Relaxed structures: P42/mnm GeO2(110) on P-4m2 InGaP2(100) [zincblende (110)]

4 cells of GeO2(110) on 3 of InGaP2(100), with [001] along [001]; the film is strained by −0.7% and −3.9% in the plane and +0.4% along its normal. The learned potential PET-MAD placed the film on the substrate, for up to three pairs of terminations. DFT then relaxed up to 6 Å on each side of the interface, with the rest of the substrate held and the rest of the film rigid, and the same atoms of each slab alone.

The strained slab of P42/mnm GeO2(110) alone (48 Ge and 96 O atoms), relaxed in r2SCAN+rVV10:
144
Lattice="0 5.7092 0 -11.954 0 0 0 0 32" pbc="T T F"
O -8.967 1.014 6.892
O -2.99 1.016 6.892
O -8.966 3.868 6.894
O -2.988 3.872 6.895
O -10.835 2.442 8.043
Ge -8.966 2.44 7.965
O -7.098 2.442 8.044
O -4.858 2.441 8.042
Ge -2.989 2.443 7.965
O -1.121 2.442 8.044
O -10.836 5.296 8.043
Ge -8.968 5.296 7.964
O -7.1 5.295 8.044
O -4.858 5.296 8.042
Ge -2.99 5.299 7.965
O -1.121 5.295 8.044
Ge -5.978 1.014 8.346
Ge -0.001 1.014 8.347
Ge -5.977 3.869 8.346
Ge -0.001 3.869 8.346
O -8.968 1.013 9.368
O -2.99 1.016 9.369
O -8.966 3.869 9.368
O -2.989 3.872 9.368
O -5.978 1.014 10.127
O 0 1.014 10.127
O -5.977 3.869 10.127
O 0.001 3.869 10.126
Ge -8.967 1.014 11.23
Ge -2.99 1.016 11.23
Ge -8.967 3.869 11.23
Ge -2.989 3.87 11.23
O -10.144 2.442 11.313
O -7.791 2.441 11.312
O -4.168 2.443 11.312
O -1.813 2.443 11.31
O -10.144 5.295 11.313
O -7.79 5.296 11.31
O -4.166 5.297 11.311
O -1.813 5.297 11.31
Ge -5.979 2.441 11.377
Ge -0.002 2.442 11.377
Ge -5.978 5.296 11.377
Ge -0.002 5.296 11.377
O -5.978 1.014 12.539
O -0.001 1.014 12.539
O -5.978 3.869 12.539
O -0.001 3.869 12.539
O -8.965 1.014 13.215
O -2.988 1.014 13.215
O -8.965 3.869 13.215
O -2.988 3.869 13.215
Ge -5.977 1.014 14.439
Ge 0 1.014 14.439
O -10.788 2.446 14.436
Ge -8.965 2.442 14.439
O -7.142 2.438 14.439
O -4.811 2.446 14.436
Ge -2.988 2.442 14.439
O -1.165 2.438 14.439
Ge -5.977 3.868 14.439
Ge 0 3.868 14.439
O -10.788 5.301 14.436
Ge -8.965 5.296 14.439
O -7.142 5.292 14.439
O -4.811 5.301 14.436
Ge -2.988 5.296 14.439
O -1.165 5.292 14.439
O -8.966 1.014 15.662
O -2.989 1.014 15.662
O -8.966 3.869 15.662
O -2.989 3.869 15.662
O -5.976 1.014 16.338
O 0.001 1.014 16.338
O -5.976 3.869 16.338
O 0.001 3.869 16.338
Ge -8.965 1.014 17.562
Ge -2.988 1.014 17.562
O -10.131 2.438 17.562
O -7.8 2.446 17.558
Ge -5.977 2.442 17.562
O -4.154 2.438 17.562
O -1.823 2.446 17.558
Ge 0 2.442 17.562
Ge -8.965 3.868 17.562
Ge -2.988 3.868 17.562
O -10.131 5.292 17.562
O -7.8 5.301 17.558
Ge -5.977 5.296 17.562
O -4.154 5.292 17.562
O -1.823 5.301 17.558
Ge 0 5.296 17.562
O -5.978 1.014 18.784
O -0.001 1.014 18.784
O -5.978 3.869 18.784
O -0.001 3.869 18.784
O -8.965 1.014 19.46
O -2.988 1.014 19.46
O -8.965 3.869 19.46
O -2.988 3.869 19.46
Ge -8.968 2.441 20.62
Ge -2.991 2.441 20.62
Ge -8.968 5.296 20.62
Ge -2.991 5.296 20.62
O -10.779 2.441 20.686
O -7.156 2.441 20.691
O -4.802 2.441 20.686
O -1.179 2.441 20.691
O -10.779 5.295 20.686
O -7.156 5.295 20.691
O -4.802 5.295 20.686
O -1.179 5.295 20.691
Ge -5.978 1.013 20.757
Ge -0.001 1.013 20.757
Ge -5.978 3.868 20.757
Ge -0.001 3.868 20.757
O -8.97 1.014 21.872
O -2.993 1.014 21.872
O -8.97 3.869 21.872
O -2.993 3.869 21.872
O -5.977 1.012 22.626
O 0 1.012 22.626
O -5.977 3.867 22.626
O 0 3.867 22.626
Ge -8.966 1.012 23.652
Ge -2.989 1.012 23.652
Ge -8.966 3.867 23.652
Ge -2.989 3.867 23.652
O -10.081 2.441 23.974
O -7.849 2.441 23.969
Ge -5.976 2.441 24.017
O -4.104 2.441 23.974
O -1.872 2.441 23.969
Ge 0.001 2.441 24.017
O -10.081 5.295 23.974
O -7.849 5.296 23.969
Ge -5.976 5.296 24.017
O -4.104 5.295 23.974
O -1.872 5.296 23.969
Ge 0.001 5.296 24.017
O -5.977 1.014 25.095
O 0 1.014 25.095
O -5.977 3.868 25.095
O 0 3.868 25.095
